Relaxed point defects in NbRh3 (P63/mmc)

Each is one defect in a periodic cell, named by the atoms that it adds and removes. Nearby atoms may have rearranged, and its site needn't be the most stable one. Unless it was free, the lattice is the bulk crystal's, which may come from another functional.

One Nb vacancy (Nb17Rh54), relaxed in r2SCAN:
71
Lattice="-8.2146 -4.7427 0 8.2146 -4.7427 0 0 0 13.3551" pbc="T T T"
Rh -2.74 -6.314 1.105
Rh 2.74 -6.314 1.105
Rh -6.856 -3.958 1.102
Rh -4.098 -3.955 1.105
Rh -1.376 -3.958 1.105
Rh 1.376 -3.958 1.105
Rh 4.098 -3.955 1.105
Rh 6.856 -3.958 1.102
Rh 0 -1.569 1.102
Nb 0 -6.34 1.211
Nb -2.724 -1.573 1.211
Nb 2.724 -1.573 1.211
Rh -1.396 -7.147 3.339
Rh 1.396 -7.147 3.339
Rh -5.492 -4.703 3.339
Nb -2.738 -4.743 3.339
Rh 0 -4.71 3.339
Nb 2.738 -4.743 3.339
Rh 5.492 -4.703 3.339
Rh -4.136 -2.388 3.339
Rh -1.327 -2.378 3.339
Rh 1.327 -2.378 3.339
Rh 4.136 -2.388 3.339
Nb 0 -6.34 5.466
Nb -2.724 -1.573 5.466
Nb 2.724 -1.573 5.466
Rh -2.74 -6.314 5.572
Rh 2.74 -6.314 5.572
Rh -6.856 -3.958 5.576
Rh -4.098 -3.955 5.572
Rh -1.376 -3.958 5.572
Rh 1.376 -3.958 5.572
Rh 4.098 -3.955 5.572
Rh 6.856 -3.958 5.576
Rh 0 -1.569 5.576
Rh 0 -7.908 7.783
Rh -4.099 -5.533 7.781
Rh -1.374 -5.526 7.781
Rh 1.374 -5.526 7.781
Rh 4.099 -5.533 7.781
Nb -5.497 -3.173 7.836
Rh -2.742 -3.169 7.781
Rh 2.742 -3.169 7.781
Nb 5.497 -3.173 7.836
Nb 0 -3.138 7.836
Rh -1.366 -0.789 7.783
Rh 1.366 -0.789 7.783
Rh -1.34 -7.097 10.016
Rh 1.34 -7.097 10.016
Rh -5.476 -4.776 10.016
Rh 0 -4.778 10.016
Rh 5.476 -4.776 10.016
Nb -2.738 -4.743 10.016
Nb 2.738 -4.743 10.016
Rh -4.077 -2.354 10.016
Rh -1.398 -2.355 10.016
Rh 1.398 -2.355 10.016
Rh 4.077 -2.354 10.016
Nb 0 0 10.016
Nb -5.497 -3.173 12.197
Nb 5.497 -3.173 12.197
Nb 0 -3.138 12.197
Rh 0 -7.908 12.25
Rh -4.099 -5.533 12.252
Rh -1.374 -5.526 12.252
Rh 1.374 -5.526 12.252
Rh 4.099 -5.533 12.252
Rh -2.742 -3.169 12.252
Rh 2.742 -3.169 12.252
Rh -1.366 -0.789 12.25
Rh 1.366 -0.789 12.25

One Rh vacancy (Nb18Rh53), relaxed in r2SCAN:
71
Lattice="-8.2146 -4.7427 0 8.2146 -4.7427 0 0 0 13.3551" pbc="T T T"
Rh -2.74 -6.315 1.103
Rh 2.74 -6.315 1.103
Rh -6.853 -3.957 1.102
Rh -4.102 -3.957 1.106
Rh -1.374 -3.958 1.103
Rh 1.374 -3.958 1.103
Rh 4.102 -3.957 1.106
Rh 6.853 -3.957 1.102
Rh 0 -1.574 1.098
Nb 0 -6.326 1.199
Nb -2.736 -1.58 1.192
Nb 2.736 -1.58 1.192
Nb 0 -9.474 3.338
Rh -4.076 -7.13 3.341
Rh -1.396 -7.132 3.344
Rh 1.396 -7.132 3.344
Rh 4.076 -7.13 3.341
Rh -5.478 -4.7 3.343
Nb -2.738 -4.74 3.346
Nb 2.738 -4.74 3.346
Rh 5.478 -4.7 3.343
Rh -1.334 -2.388 3.34
Rh 1.334 -2.388 3.34
Rh 0 -4.711 3.355
Nb -5.468 -6.327 5.487
Nb 0 -6.345 5.527
Nb 5.468 -6.327 5.487
Rh -1.351 -8.693 5.597
Rh 1.351 -8.693 5.597
Rh -2.727 -6.318 5.582
Rh 2.727 -6.318 5.582
Rh -4.104 -3.956 5.572
Rh -1.373 -3.952 5.581
Rh 1.373 -3.952 5.581
Rh 4.104 -3.956 5.572
Rh 0 -1.549 5.582
Rh -6.865 -5.515 7.782
Rh -4.102 -5.531 7.782
Rh -1.368 -5.529 7.785
Rh 1.368 -5.529 7.785
Rh 4.102 -5.531 7.782
Rh 6.865 -5.515 7.782
Rh -2.759 -3.168 7.782
Rh 2.759 -3.168 7.782
Nb -2.69 -7.905 7.868
Nb 2.69 -7.905 7.868
Nb 0 -3.167 7.87
Nb 0 -9.454 9.967
Rh -1.326 -7.122 9.995
Rh 1.326 -7.122 9.995
Rh -5.483 -4.781 10.012
Rh 0 -4.798 10.003
Rh 5.483 -4.781 10.012
Nb -2.74 -4.747 10.013
Nb 2.74 -4.747 10.013
Rh -4.081 -2.359 10.019
Rh -1.396 -2.358 10.014
Rh 1.396 -2.358 10.014
Rh 4.081 -2.359 10.019
Nb -2.732 -7.901 12.153
Rh 0 -7.912 12.249
Nb 2.732 -7.901 12.153
Rh -6.855 -5.526 12.239
Rh -4.101 -5.527 12.249
Rh 4.101 -5.527 12.249
Rh 6.855 -5.526 12.239
Nb 0 -3.16 12.155
Rh -1.369 -5.526 12.255
Rh 1.369 -5.526 12.255
Rh -2.743 -3.167 12.253
Rh 2.743 -3.167 12.253
